Relaxed point defects in FeTe2Pt3Sb3As3 (P21)

Each is one defect in a periodic cell, named by the atoms that it adds and removes. Nearby atoms may have rearranged, and its site needn't be the most stable one. Unless it was free, the lattice is the bulk crystal's, which may come from another functional.

One Sb vacancy (As24Fe8Pt24Sb23Te16, net moment 0.9 μB), relaxed in r2SCAN+rVV10:
95
Lattice="-0.0111 0 12.4903 0.0056 -12.4649 -6.2451 12.4649 0 18.7373" pbc="T T T"
Te 0.724 -8.535 -2.422
As 2.208 -11.772 -2.253
Fe 0.004 -12.461 -1.563
Fe 0.047 -6.247 -1.574
Te 0.845 -7.095 0.683
Te 0.732 -0.836 0.717
As 2.249 -10.128 0.872
Fe 0.01 -9.365 1.555
Fe 0 -3.117 1.563
Pt 3.106 -12.413 1.672
Pt 3.1 -6.124 1.716
Sb 3.833 -8.612 2.288
As 5.449 -11.744 2.351
Te 0.714 -8.517 3.819
Te 0.695 -2.279 3.832
As 2.255 -11.725 3.999
As 2.231 -5.462 4.059
Pt 3.055 -9.424 4.75
Fe 0.017 -6.228 4.671
Pt 3.047 -3.181 4.781
Sb 5.495 -10.135 5.43
Sb 3.828 -6.988 5.461
Sb 3.823 -0.729 5.477
Te 0.737 -7.074 6.959
Sb 6.985 -7.021 7.049
Te 0.727 -0.845 6.963
As 2.271 -10.079 7.132
As 2.235 -3.885 7.138
Fe 0.002 -9.351 7.803
Pt 3.098 -12.385 7.907
Pt 6.246 -9.425 7.875
Pt 3.112 -6.177 7.923
Pt 6.24 -3.2 7.883
As 5.45 -11.733 8.589
As 5.47 -5.515 8.589
Sb 3.823 -2.431 8.611
Sb 3.85 -8.622 8.668
As 7.044 -8.636 10.143
Te 0.698 -2.287 10.073
Sb 8.645 -11.773 10.155
As 6.979 -2.437 10.187
As 2.239 -5.533 10.262
Pt 9.384 -9.301 10.835
Pt 6.275 -6.34 10.82
Pt 6.221 -0.091 10.872
Fe -0.004 -0.005 10.933
Pt 3.002 -9.49 11.023
Pt 3.027 -3.236 11.034
Sb 5.466 -10.074 11.675
Sb 5.441 -4.008 11.707
Sb 3.805 -0.765 11.708
Sb 8.655 -10.093 13.283
Sb 6.917 -7.016 13.281
Sb 8.644 -3.868 13.291
Sb 6.967 -0.792 13.315
As 2.225 -3.88 13.403
Pt 9.407 -6.324 13.964
Pt 6.236 -9.427 14.122
Pt 6.226 -3.201 14.128
As 10.217 -8.611 14.748
As 5.427 -5.509 14.836
Sb 3.819 -2.399 14.843
As 10.216 -2.383 14.752
Te 11.76 -11.622 14.901
Sb 8.631 -11.783 16.394
As 7.02 -8.634 16.398
Sb 8.646 -5.545 16.385
As 7.021 -2.388 16.401
Pt 9.361 -9.3 17.083
Pt 6.228 -6.311 17.103
Pt 9.366 -3.064 17.083
Pt 6.217 -0.057 17.116
As 10.239 -7.006 17.852
Sb 5.49 -3.895 17.923
As 10.221 -0.772 17.869
Te 11.722 -10.185 18.025
Te 11.743 -3.964 18.02
Sb 8.652 -10.098 19.53
Sb 8.653 -3.862 19.527
Sb 6.961 -0.782 19.562
Pt 9.432 -6.327 20.197
Pt 9.414 -0.087 20.218
As 10.23 -8.617 20.986
As 10.211 -2.384 20.999
Te 11.787 -5.418 21.111
Te 11.762 -11.632 21.154
Sb 8.667 -5.542 22.607
Pt 9.341 -3.066 23.332
As 10.211 -7.008 24.118
As 10.21 -0.771 24.117
Te 11.743 -10.19 24.267
Te 11.717 -3.961 24.266
Fe 12.451 -3.122 26.54
Pt 9.41 -0.089 26.468
Te 11.769 -5.393 27.395
